Relaxed structures from a DFT study of an adlayer of EtCp on Ir(111)

They can include metastable forms and reference structures, such as a clean host or a free molecule. Learned potentials proposed many of the starting structures, and made any amorphous part.

A slab (C14H18Ir96), relaxed in rev-vdW-DF2 with the first 64 atoms held:
128
Lattice="10.9144 0 0 -5.4572 9.4522 0 0 0 30" pbc="T T F"
Ir 1.364 0.788 6
Ir 4.093 0.788 6
Ir 6.822 0.788 6
Ir 9.55 0.788 6
Ir 0 3.151 6
Ir 2.729 3.151 6
Ir 5.457 3.151 6
Ir 8.186 3.151 6
Ir -1.364 5.514 6
Ir 1.364 5.514 6
Ir 4.093 5.514 6
Ir 6.822 5.514 6
Ir -2.729 7.877 6
Ir 0 7.877 6
Ir 2.729 7.877 6
Ir 5.457 7.877 6
Ir 0 0 8.228
Ir 2.729 0 8.228
Ir 5.457 0 8.228
Ir 8.186 0 8.228
Ir -1.364 2.363 8.228
Ir 1.364 2.363 8.228
Ir 4.093 2.363 8.228
Ir 6.822 2.363 8.228
Ir -2.729 4.726 8.228
Ir 0 4.726 8.228
Ir 2.729 4.726 8.228
Ir 5.457 4.726 8.228
Ir -4.093 7.089 8.228
Ir -1.364 7.089 8.228
Ir 1.364 7.089 8.228
Ir 4.093 7.089 8.228
Ir 0 1.575 10.456
Ir 2.729 1.575 10.456
Ir 5.457 1.575 10.456
Ir 8.186 1.575 10.456
Ir -1.364 3.938 10.456
Ir 1.364 3.938 10.456
Ir 4.093 3.938 10.456
Ir 6.822 3.938 10.456
Ir -2.729 6.301 10.456
Ir 0 6.301 10.456
Ir 2.729 6.301 10.456
Ir 5.457 6.301 10.456
Ir -4.093 8.665 10.456
Ir -1.364 8.665 10.456
Ir 1.364 8.665 10.456
Ir 4.093 8.665 10.456
Ir 1.364 0.788 12.684
Ir 4.093 0.788 12.684
Ir 6.822 0.788 12.684
Ir 9.55 0.788 12.684
Ir 0 3.151 12.684
Ir 2.729 3.151 12.684
Ir 5.457 3.151 12.684
Ir 8.186 3.151 12.684
Ir -1.364 5.514 12.684
Ir 1.364 5.514 12.684
Ir 4.093 5.514 12.684
Ir 6.822 5.514 12.684
Ir -2.729 7.877 12.684
Ir 0 7.877 12.684
Ir 2.729 7.877 12.684
Ir 5.457 7.877 12.684
Ir 1.371 2.362 14.889
Ir 4.103 2.374 14.902
Ir 6.818 2.382 14.913
Ir 9.549 2.361 14.88
Ir 2.742 4.713 14.91
Ir 5.458 4.72 14.912
Ir 8.179 4.713 14.906
Ir 0.007 4.755 14.931
Ir -1.354 7.092 14.918
Ir 1.36 7.086 14.904
Ir 4.095 7.072 14.898
Ir 6.826 7.072 14.895
Ir -5.453 9.447 14.883
Ir -2.695 9.435 14.929
Ir 0.009 9.442 14.907
Ir 2.722 9.442 14.897
Ir 5.459 1.571 17.031
Ir -2.738 6.285 17.032
Ir 2.736 6.29 17.04
Ir -0.002 1.561 17.073
Ir 2.705 1.574 17.066
Ir 8.214 1.553 17.057
Ir -1.345 3.896 17.063
Ir 1.356 3.899 17.075
Ir 5.449 6.329 17.138
Ir -4.113 8.671 17.057
Ir 1.397 8.665 17.116
Ir 4.106 8.669 17.062
Ir 4.077 3.912 17.291
Ir 6.87 3.914 17.308
Ir -0.005 6.256 17.278
Ir -1.403 8.687 17.296
C 5.403 5.757 19.181
C 0.937 8.342 19.17
C 4.768 3.449 19.319
C 4.258 4.795 19.269
C 6.62 4.9 19.275
C -0.729 6.624 19.31
C 0.688 6.87 19.259
C -0.417 8.958 19.259
C 6.268 3.506 19.38
C -1.44 7.947 19.351
H 4.898 0.507 19.668
H 7.128 1.551 19.656
H 3.303 5.084 19.708
H 7.555 5.295 19.671
H 1.426 6.189 19.683
H 4.218 2.624 19.776
H 9.055 3.208 19.787
H -1.156 5.73 19.768
H 5.357 6.65 19.819
H -3.514 7.538 19.77
H 1.735 8.757 19.798
H -3.017 9.198 20.054
C 7.039 2.499 20.213
C -2.691 8.151 20.171
C 8.427 2.952 20.659
H 6.423 2.279 21.108
H 8.938 2.144 21.201
H 8.373 3.826 21.327
C -2.461 7.826 21.653
H -2.178 6.772 21.797
H -1.657 8.448 22.075
H -3.376 8.011 22.235

A slab (C14H18Ir96), relaxed in rev-vdW-DF2 with the first 64 atoms held:
128
Lattice="10.9144 0 0 -5.4572 9.4522 0 0 0 30" pbc="T T F"
Ir 1.364 0.788 6
Ir 4.093 0.788 6
Ir 6.822 0.788 6
Ir 9.55 0.788 6
Ir 0 3.151 6
Ir 2.729 3.151 6
Ir 5.457 3.151 6
Ir 8.186 3.151 6
Ir -1.364 5.514 6
Ir 1.364 5.514 6
Ir 4.093 5.514 6
Ir 6.822 5.514 6
Ir -2.729 7.877 6
Ir 0 7.877 6
Ir 2.729 7.877 6
Ir 5.457 7.877 6
Ir 0 0 8.228
Ir 2.729 0 8.228
Ir 5.457 0 8.228
Ir 8.186 0 8.228
Ir -1.364 2.363 8.228
Ir 1.364 2.363 8.228
Ir 4.093 2.363 8.228
Ir 6.822 2.363 8.228
Ir -2.729 4.726 8.228
Ir 0 4.726 8.228
Ir 2.729 4.726 8.228
Ir 5.457 4.726 8.228
Ir -4.093 7.089 8.228
Ir -1.364 7.089 8.228
Ir 1.364 7.089 8.228
Ir 4.093 7.089 8.228
Ir 0 1.575 10.456
Ir 2.729 1.575 10.456
Ir 5.457 1.575 10.456
Ir 8.186 1.575 10.456
Ir -1.364 3.938 10.456
Ir 1.364 3.938 10.456
Ir 4.093 3.938 10.456
Ir 6.822 3.938 10.456
Ir -2.729 6.301 10.456
Ir 0 6.301 10.456
Ir 2.729 6.301 10.456
Ir 5.457 6.301 10.456
Ir -4.093 8.665 10.456
Ir -1.364 8.665 10.456
Ir 1.364 8.665 10.456
Ir 4.093 8.665 10.456
Ir 1.364 0.788 12.684
Ir 4.093 0.788 12.684
Ir 6.822 0.788 12.684
Ir 9.55 0.788 12.684
Ir 0 3.151 12.684
Ir 2.729 3.151 12.684
Ir 5.457 3.151 12.684
Ir 8.186 3.151 12.684
Ir -1.364 5.514 12.684
Ir 1.364 5.514 12.684
Ir 4.093 5.514 12.684
Ir 6.822 5.514 12.684
Ir -2.729 7.877 12.684
Ir 0 7.877 12.684
Ir 2.729 7.877 12.684
Ir 5.457 7.877 12.684
Ir 0.013 0.011 14.908
Ir 2.734 0.001 14.885
Ir 5.464 0.001 14.885
Ir 8.203 0.007 14.902
Ir -1.354 2.36 14.91
Ir 1.362 2.355 14.9
Ir 4.101 2.395 14.932
Ir 6.837 2.364 14.893
Ir -2.715 4.712 14.909
Ir -0.007 4.705 14.911
Ir 2.741 4.722 14.908
Ir 5.458 4.729 14.922
Ir -1.361 7.08 14.884
Ir 1.374 7.078 14.896
Ir 4.092 7.077 14.901
Ir 6.796 7.069 14.931
Ir 1.384 3.924 17.031
Ir 6.852 3.922 17.041
Ir 4.105 8.663 17.032
Ir 2.769 1.544 17.069
Ir 5.476 1.537 17.065
Ir -2.689 6.315 17.064
Ir 0.006 6.312 17.059
Ir 2.704 6.302 17.117
Ir -4.037 8.659 17.071
Ir -1.341 8.654 17.073
Ir 1.363 8.655 17.062
Ir 8.178 1.539 17.153
Ir 0.057 1.536 17.274
Ir 4.136 3.898 17.297
Ir -1.356 3.95 17.282
Ir 5.495 6.337 17.269
C 8.711 1.77 19.207
C 3.143 5.971 19.168
C 4.455 6.657 19.239
C 10.123 1.251 19.253
C 0.144 2.343 19.304
C 8.883 3.261 19.258
C -0.636 3.614 19.31
C 4.902 4.354 19.323
C 3.47 4.515 19.272
C 5.539 5.716 19.357
H -3.227 5.783 19.589
H 4.527 7.682 19.6
H 10.344 0.275 19.687
H 2.776 3.803 19.721
H 8.096 3.879 19.687
H 1.135 2.266 19.754
H 5.388 3.493 19.785
H -0.25 4.525 19.773
H 2.326 6.367 19.785
H -4.009 8.154 19.827
H 7.657 0.071 19.994
H 6.724 1.558 20.007
C 7.733 1.154 20.198
C 6.781 6.01 20.183
C -4.017 7.449 20.679
H 6.784 5.32 21.049
H -3.07 7.588 21.22
H 6.073 7.718 21.357
C 8.138 1.395 21.66
H 9.127 0.964 21.878
H 8.186 2.47 21.891
H 7.412 0.935 22.347

A slab (C21H27Ir96), relaxed in rev-vdW-DF2 with the first 64 atoms held:
144
Lattice="10.9144 0 0 -5.4572 9.4522 0 0 0 30" pbc="T T F"
Ir 1.364 0.788 6
Ir 4.093 0.788 6
Ir 6.822 0.788 6
Ir 9.55 0.788 6
Ir 0 3.151 6
Ir 2.729 3.151 6
Ir 5.457 3.151 6
Ir 8.186 3.151 6
Ir -1.364 5.514 6
Ir 1.364 5.514 6
Ir 4.093 5.514 6
Ir 6.822 5.514 6
Ir -2.729 7.877 6
Ir 0 7.877 6
Ir 2.729 7.877 6
Ir 5.457 7.877 6
Ir 0 0 8.228
Ir 2.729 0 8.228
Ir 5.457 0 8.228
Ir 8.186 0 8.228
Ir -1.364 2.363 8.228
Ir 1.364 2.363 8.228
Ir 4.093 2.363 8.228
Ir 6.822 2.363 8.228
Ir -2.729 4.726 8.228
Ir 0 4.726 8.228
Ir 2.729 4.726 8.228
Ir 5.457 4.726 8.228
Ir -4.093 7.089 8.228
Ir -1.364 7.089 8.228
Ir 1.364 7.089 8.228
Ir 4.093 7.089 8.228
Ir 0 1.575 10.456
Ir 2.729 1.575 10.456
Ir 5.457 1.575 10.456
Ir 8.186 1.575 10.456
Ir -1.364 3.938 10.456
Ir 1.364 3.938 10.456
Ir 4.093 3.938 10.456
Ir 6.822 3.938 10.456
Ir -2.729 6.301 10.456
Ir 0 6.301 10.456
Ir 2.729 6.301 10.456
Ir 5.457 6.301 10.456
Ir -4.093 8.665 10.456
Ir -1.364 8.665 10.456
Ir 1.364 8.665 10.456
Ir 4.093 8.665 10.456
Ir 1.364 0.788 12.684
Ir 4.093 0.788 12.684
Ir 6.822 0.788 12.684
Ir 9.55 0.788 12.684
Ir 0 3.151 12.684
Ir 2.729 3.151 12.684
Ir 5.457 3.151 12.684
Ir 8.186 3.151 12.684
Ir -1.364 5.514 12.684
Ir 1.364 5.514 12.684
Ir 4.093 5.514 12.684
Ir 6.822 5.514 12.684
Ir -2.729 7.877 12.684
Ir 0 7.877 12.684
Ir 2.729 7.877 12.684
Ir 5.457 7.877 12.684
Ir 5.472 0.007 14.903
Ir 1.365 2.378 14.895
Ir 4.117 2.369 14.927
Ir 6.826 2.353 14.903
Ir 9.544 2.35 14.887
Ir 0.016 4.717 14.886
Ir 2.732 4.725 14.912
Ir 5.447 4.737 14.92
Ir 8.174 4.74 14.9
Ir -1.359 7.069 14.892
Ir 1.381 7.098 14.926
Ir 6.814 7.078 14.901
Ir -2.728 9.447 14.881
Ir 2.725 9.44 14.91
Ir 5.456 9.426 14.891
Ir 4.079 7.059 14.954
Ir 2.715 1.546 17.023
Ir -0.01 1.553 17.047
Ir -1.373 3.9 17.037
Ir 6.838 3.928 17.03
Ir -0.003 6.28 17.026
Ir -1.368 8.655 17.008
Ir 4.105 8.668 17.049
Ir 4.094 3.925 17.129
Ir -4.068 8.701 17.126
Ir 8.225 1.574 17.154
Ir 1.322 3.888 17.238
Ir -2.665 6.279 17.248
Ir 1.353 8.645 17.239
Ir 5.431 1.584 17.253
Ir 2.729 6.282 17.325
Ir 5.5 6.312 17.27
C 7.697 1.241 19.211
C 6.327 1.852 19.229
C 2.133 3.509 19.218
C 3.504 4.104 19.175
C -2.76 7.227 19.219
C 5.799 7.295 19.229
C -3.919 8.183 19.181
C 1.977 9.215 19.227
C 5.319 0.831 19.274
C 1.138 4.551 19.308
C 3.263 5.579 19.304
C 1.861 5.843 19.315
C -3.239 5.872 19.291
C 6.196 5.912 19.3
C 0.56 8.969 19.261
H 1.96 2.503 19.601
H 6.191 2.856 19.637
H -0.779 3.676 19.647
H -1.798 7.54 19.631
H 4.875 7.711 19.635
H 4.342 0.955 19.744
H -2.7 5.043 19.746
H 0.105 8.087 19.712
H 2.712 8.534 19.663
H 5.638 5.123 19.8
H 1.426 6.705 19.817
H 4.241 3.651 19.855
H 3.94 6.215 19.86
H 0.681 0.524 19.982
H 2.443 0.493 19.996
H -0.679 5.405 19.99
H 9.666 1.461 20.073
C -0.139 4.45 20.092
C -3.907 9.326 20.183
C 8.626 1.748 20.302
H 8.589 2.847 20.288
C 0.115 4.147 21.574
C -3.921 8.854 21.643
C 8.235 1.255 21.703
H 0.589 3.161 21.7
H 8.328 0.162 21.791
H 7.192 1.52 21.942
H -3.045 8.226 21.87
H 6.093 8.26 21.863
H 0.78 4.9 22.026
H -0.828 4.145 22.142
H 1.549 0.26 22.333
H 8.883 1.707 22.47

A slab (C21H27Ir96), relaxed in rev-vdW-DF2 with the first 64 atoms held:
144
Lattice="10.9144 0 0 -5.4572 9.4522 0 0 0 30" pbc="T T F"
Ir 1.364 0.788 6
Ir 4.093 0.788 6
Ir 6.822 0.788 6
Ir 9.55 0.788 6
Ir 0 3.151 6
Ir 2.729 3.151 6
Ir 5.457 3.151 6
Ir 8.186 3.151 6
Ir -1.364 5.514 6
Ir 1.364 5.514 6
Ir 4.093 5.514 6
Ir 6.822 5.514 6
Ir -2.729 7.877 6
Ir 0 7.877 6
Ir 2.729 7.877 6
Ir 5.457 7.877 6
Ir 0 0 8.228
Ir 2.729 0 8.228
Ir 5.457 0 8.228
Ir 8.186 0 8.228
Ir -1.364 2.363 8.228
Ir 1.364 2.363 8.228
Ir 4.093 2.363 8.228
Ir 6.822 2.363 8.228
Ir -2.729 4.726 8.228
Ir 0 4.726 8.228
Ir 2.729 4.726 8.228
Ir 5.457 4.726 8.228
Ir -4.093 7.089 8.228
Ir -1.364 7.089 8.228
Ir 1.364 7.089 8.228
Ir 4.093 7.089 8.228
Ir 0 1.575 10.456
Ir 2.729 1.575 10.456
Ir 5.457 1.575 10.456
Ir 8.186 1.575 10.456
Ir -1.364 3.938 10.456
Ir 1.364 3.938 10.456
Ir 4.093 3.938 10.456
Ir 6.822 3.938 10.456
Ir -2.729 6.301 10.456
Ir 0 6.301 10.456
Ir 2.729 6.301 10.456
Ir 5.457 6.301 10.456
Ir -4.093 8.665 10.456
Ir -1.364 8.665 10.456
Ir 1.364 8.665 10.456
Ir 4.093 8.665 10.456
Ir 1.364 0.788 12.684
Ir 4.093 0.788 12.684
Ir 6.822 0.788 12.684
Ir 9.55 0.788 12.684
Ir 0 3.151 12.684
Ir 2.729 3.151 12.684
Ir 5.457 3.151 12.684
Ir 8.186 3.151 12.684
Ir -1.364 5.514 12.684
Ir 1.364 5.514 12.684
Ir 4.093 5.514 12.684
Ir 6.822 5.514 12.684
Ir -2.729 7.877 12.684
Ir 0 7.877 12.684
Ir 2.729 7.877 12.684
Ir 5.457 7.877 12.684
Ir 2.72 0.01 14.899
Ir 5.473 0.009 14.897
Ir 9.529 2.336 14.909
Ir 1.374 2.379 14.896
Ir 4.117 2.363 14.928
Ir 6.818 2.357 14.911
Ir 0.014 4.716 14.883
Ir 2.733 4.721 14.919
Ir 8.167 4.724 14.884
Ir -1.364 7.088 14.876
Ir 1.388 7.083 14.901
Ir 4.11 7.069 14.926
Ir 6.817 7.084 14.902
Ir -5.442 9.433 14.903
Ir 2.728 9.446 14.896
Ir 5.429 4.726 14.958
Ir 0.003 1.579 17.044
Ir 2.727 1.573 17.036
Ir -1.376 3.928 17.031
Ir 6.845 3.939 17.038
Ir -0.014 6.324 17.016
Ir -1.352 8.67 17.012
Ir 4.113 8.662 17.039
Ir -2.669 6.283 17.097
Ir 2.733 6.308 17.147
Ir 1.363 8.644 17.09
Ir 1.285 3.966 17.238
Ir 5.463 1.583 17.278
Ir 8.244 1.569 17.297
Ir 4.081 3.935 17.297
Ir 5.503 6.33 17.292
Ir -4.05 8.72 17.282
C -3.035 6.6 19.143
C 7.996 0.522 19.241
C 2.649 5.658 19.188
C 6.494 6.074 19.245
C -3.187 8.073 19.22
C 1.311 9.14 19.151
C 5.64 0.666 19.252
C 6.172 2 19.308
C 3.163 3.315 19.292
C 1.697 3.463 19.279
C 3.742 4.631 19.296
C 1.381 4.867 19.27
C 5.558 7.167 19.331
C 7.665 1.922 19.351
C -4.573 8.444 19.361
H 8.919 0.099 19.636
H -0.045 6.442 19.616
H -2.389 8.705 19.614
H 4.681 0.385 19.691
H -0.242 0.809 19.733
H 3.638 2.437 19.73
H 1.036 2.706 19.697
H 6.342 5.079 19.662
H 5.66 2.835 19.787
H -0.692 4.807 19.767
H -2.275 6.142 19.785
H 4.589 7.102 19.823
H 1.265 8.242 19.78
H 8.253 3.913 19.872
H 4.638 4.841 19.871
H 2.706 6.523 19.866
C 0.186 5.426 19.994
H -1.393 2.704 20.053
C 0.513 0.176 20.227
C 8.445 2.882 20.211
H 1.416 0.803 20.31
C 0.421 5.47 21.512
H 4.557 8.663 21.601
C 5.504 9.224 21.63
C 8.098 2.741 21.699
H 1.287 6.098 21.771
H 7.035 2.963 21.887
H 0.609 4.459 21.907
H -0.46 5.881 22.029
H 8.294 1.718 22.055
H -4.662 8.587 22.128
H -0.115 0.663 22.256
H 8.698 3.435 22.307

A slab (C21H27Ir96), relaxed in rev-vdW-DF2 with the first 64 atoms held:
144
Lattice="10.9144 0 0 -5.4572 9.4522 0 0 0 30" pbc="T T F"
Ir 1.364 0.788 6
Ir 4.093 0.788 6
Ir 6.822 0.788 6
Ir 9.55 0.788 6
Ir 0 3.151 6
Ir 2.729 3.151 6
Ir 5.457 3.151 6
Ir 8.186 3.151 6
Ir -1.364 5.514 6
Ir 1.364 5.514 6
Ir 4.093 5.514 6
Ir 6.822 5.514 6
Ir -2.729 7.877 6
Ir 0 7.877 6
Ir 2.729 7.877 6
Ir 5.457 7.877 6
Ir 0 0 8.228
Ir 2.729 0 8.228
Ir 5.457 0 8.228
Ir 8.186 0 8.228
Ir -1.364 2.363 8.228
Ir 1.364 2.363 8.228
Ir 4.093 2.363 8.228
Ir 6.822 2.363 8.228
Ir -2.729 4.726 8.228
Ir 0 4.726 8.228
Ir 2.729 4.726 8.228
Ir 5.457 4.726 8.228
Ir -4.093 7.089 8.228
Ir -1.364 7.089 8.228
Ir 1.364 7.089 8.228
Ir 4.093 7.089 8.228
Ir 0 1.575 10.456
Ir 2.729 1.575 10.456
Ir 5.457 1.575 10.456
Ir 8.186 1.575 10.456
Ir -1.364 3.938 10.456
Ir 1.364 3.938 10.456
Ir 4.093 3.938 10.456
Ir 6.822 3.938 10.456
Ir -2.729 6.301 10.456
Ir 0 6.301 10.456
Ir 2.729 6.301 10.456
Ir 5.457 6.301 10.456
Ir -4.093 8.665 10.456
Ir -1.364 8.665 10.456
Ir 1.364 8.665 10.456
Ir 4.093 8.665 10.456
Ir 1.364 0.788 12.684
Ir 4.093 0.788 12.684
Ir 6.822 0.788 12.684
Ir 9.55 0.788 12.684
Ir 0 3.151 12.684
Ir 2.729 3.151 12.684
Ir 5.457 3.151 12.684
Ir 8.186 3.151 12.684
Ir -1.364 5.514 12.684
Ir 1.364 5.514 12.684
Ir 4.093 5.514 12.684
Ir 6.822 5.514 12.684
Ir -2.729 7.877 12.684
Ir 0 7.877 12.684
Ir 2.729 7.877 12.684
Ir 5.457 7.877 12.684
Ir 2.718 0.003 14.896
Ir 5.475 0.005 14.908
Ir 9.544 2.349 14.883
Ir 1.373 2.377 14.891
Ir 4.109 2.365 14.927
Ir 6.811 2.358 14.9
Ir 0.014 4.715 14.884
Ir 2.73 4.723 14.919
Ir 5.425 4.722 14.95
Ir 8.166 4.725 14.883
Ir -1.359 7.089 14.875
Ir 1.392 7.106 14.932
Ir 4.105 7.066 14.928
Ir 6.815 7.08 14.902
Ir -5.441 9.423 14.913
Ir 2.729 9.45 14.901
Ir -0.018 1.571 17.041
Ir 2.705 1.562 17.029
Ir -1.382 3.914 17.034
Ir 6.834 3.927 17.034
Ir -0.018 6.308 17.016
Ir -1.363 8.65 17.011
Ir 4.113 8.666 17.046
Ir 8.208 1.595 17.125
Ir -2.671 6.273 17.086
Ir 5.431 1.558 17.242
Ir 1.284 3.942 17.243
Ir 2.725 6.288 17.152
Ir 4.078 3.92 17.315
Ir 5.495 6.311 17.273
Ir 1.391 8.638 17.267
Ir -4.068 8.706 17.306
C -3.017 6.55 19.137
C 7.676 1.412 19.19
C 6.239 1.849 19.222
C 2.597 5.639 19.196
C 6.529 5.988 19.227
C -3.198 8.023 19.23
C 2.132 9.364 19.249
C 5.371 0.708 19.274
C 3.222 3.32 19.299
C 1.749 3.399 19.27
C 3.731 4.66 19.307
C 1.362 4.785 19.27
C 5.568 7.055 19.321
C 0.758 8.938 19.298
C -4.596 8.345 19.374
H 6.396 4.976 19.609
H -0.211 6.212 19.583
H -2.417 8.663 19.645
H 2.955 8.76 19.636
H 4.38 0.712 19.728
H 1.116 2.616 19.684
H 5.98 2.815 19.661
H 3.736 2.49 19.776
H -0.685 4.532 19.802
H -2.249 6.089 19.764
H 4.606 6.978 19.826
H 0.422 8.03 19.801
H 9.614 2.052 19.937
H 4.624 4.903 19.872
H 2.615 6.503 19.878
H 10.3 0.284 20.048
H 8.348 3.258 19.998
C 0.13 5.246 20
H 1.053 0.847 20.184
C 8.549 2.185 20.172
C -5.055 9.422 20.313
C 0.375 5.373 21.51
C 8.265 1.831 21.637
H 1.162 6.109 21.734
H 8.489 0.773 21.846
C -5.005 8.957 21.776
H 7.207 2.002 21.89
H 0.687 4.407 21.937
H -0.543 5.693 22.026
H 5.237 8.102 21.951
H -3.987 8.644 22.055
H 8.877 2.445 22.317
H 0.146 0.316 22.454

A slab (C21H27Ir96), relaxed in rev-vdW-DF2 with the first 64 atoms held:
144
Lattice="10.9144 0 0 -5.4572 9.4522 0 0 0 30" pbc="T T F"
Ir 1.364 0.788 6
Ir 4.093 0.788 6
Ir 6.822 0.788 6
Ir 9.55 0.788 6
Ir 0 3.151 6
Ir 2.729 3.151 6
Ir 5.457 3.151 6
Ir 8.186 3.151 6
Ir -1.364 5.514 6
Ir 1.364 5.514 6
Ir 4.093 5.514 6
Ir 6.822 5.514 6
Ir -2.729 7.877 6
Ir 0 7.877 6
Ir 2.729 7.877 6
Ir 5.457 7.877 6
Ir 0 0 8.228
Ir 2.729 0 8.228
Ir 5.457 0 8.228
Ir 8.186 0 8.228
Ir -1.364 2.363 8.228
Ir 1.364 2.363 8.228
Ir 4.093 2.363 8.228
Ir 6.822 2.363 8.228
Ir -2.729 4.726 8.228
Ir 0 4.726 8.228
Ir 2.729 4.726 8.228
Ir 5.457 4.726 8.228
Ir -4.093 7.089 8.228
Ir -1.364 7.089 8.228
Ir 1.364 7.089 8.228
Ir 4.093 7.089 8.228
Ir 0 1.575 10.456
Ir 2.729 1.575 10.456
Ir 5.457 1.575 10.456
Ir 8.186 1.575 10.456
Ir -1.364 3.938 10.456
Ir 1.364 3.938 10.456
Ir 4.093 3.938 10.456
Ir 6.822 3.938 10.456
Ir -2.729 6.301 10.456
Ir 0 6.301 10.456
Ir 2.729 6.301 10.456
Ir 5.457 6.301 10.456
Ir -4.093 8.665 10.456
Ir -1.364 8.665 10.456
Ir 1.364 8.665 10.456
Ir 4.093 8.665 10.456
Ir 1.364 0.788 12.684
Ir 4.093 0.788 12.684
Ir 6.822 0.788 12.684
Ir 9.55 0.788 12.684
Ir 0 3.151 12.684
Ir 2.729 3.151 12.684
Ir 5.457 3.151 12.684
Ir 8.186 3.151 12.684
Ir -1.364 5.514 12.684
Ir 1.364 5.514 12.684
Ir 4.093 5.514 12.684
Ir 6.822 5.514 12.684
Ir -2.729 7.877 12.684
Ir 0 7.877 12.684
Ir 2.729 7.877 12.684
Ir 5.457 7.877 12.684
Ir 2.724 0.029 14.926
Ir 5.467 0.006 14.9
Ir 6.822 2.348 14.911
Ir 9.529 2.335 14.913
Ir 1.377 2.366 14.909
Ir 4.113 2.352 14.944
Ir 0.011 4.718 14.882
Ir 2.733 4.713 14.908
Ir 5.458 4.746 14.903
Ir 8.174 4.735 14.877
Ir -4.092 7.099 14.905
Ir -1.37 7.106 14.885
Ir 1.389 7.074 14.902
Ir 4.104 7.071 14.926
Ir -5.436 9.437 14.908
Ir 2.727 9.442 14.898
Ir -0.01 1.56 17.047
Ir -1.399 3.939 17.028
Ir 6.845 3.949 17.022
Ir -0.021 6.331 17.021
Ir -1.357 8.685 17.027
Ir 4.102 8.651 17.042
Ir 4.152 3.956 17.067
Ir -2.686 6.282 17.111
Ir 1.371 8.623 17.086
Ir 2.736 1.668 17.206
Ir 1.225 3.966 17.206
Ir 2.739 6.255 17.193
Ir 5.47 1.573 17.292
Ir 8.24 1.565 17.298
Ir 5.48 6.331 17.302
Ir -4.05 8.719 17.29
C 3.649 4.05 19.085
C 1.346 9.099 19.149
C 8.012 0.508 19.238
C 2.821 2.774 19.159
C 2.736 5.264 19.155
C -3.123 6.529 19.159
C -3.236 8.007 19.238
C 5.655 0.597 19.251
C 6.154 1.941 19.32
C 1.436 3.267 19.268
C 1.372 4.698 19.291
C 6.383 6.037 19.26
C 5.487 7.165 19.325
C 7.648 1.899 19.358
C -4.609 8.419 19.372
H 0.112 6.433 19.534
H 8.942 0.102 19.632
H 0.616 2.648 19.625
H -2.419 8.615 19.633
H 4.697 0.295 19.674
H 6.164 5.062 19.696
H -0.271 0.771 19.795
H 5.62 2.744 19.824
H 4.512 4.101 19.756
H -0.679 4.885 19.827
H -2.372 6.058 19.804
H 4.505 7.13 19.794
H 1.326 8.197 19.773
H 3.159 2.004 19.871
H 8.18 3.906 19.871
H 3.002 6.035 19.895
C 0.26 5.432 19.989
H -1.431 2.737 20.05
C 8.405 2.883 20.211
C 0.497 0.134 20.263
H 1.396 0.763 20.347
C 0.533 5.573 21.494
H 4.555 8.599 21.639
C 8.071 2.735 21.702
H 1.449 6.152 21.689
C 5.507 9.153 21.664
H 7.003 2.92 21.896
H 0.655 4.584 21.964
H -0.303 6.088 21.992
H 8.305 1.72 22.061
H -4.656 8.501 22.136
H -0.095 0.579 22.312
H 8.65 3.452 22.304
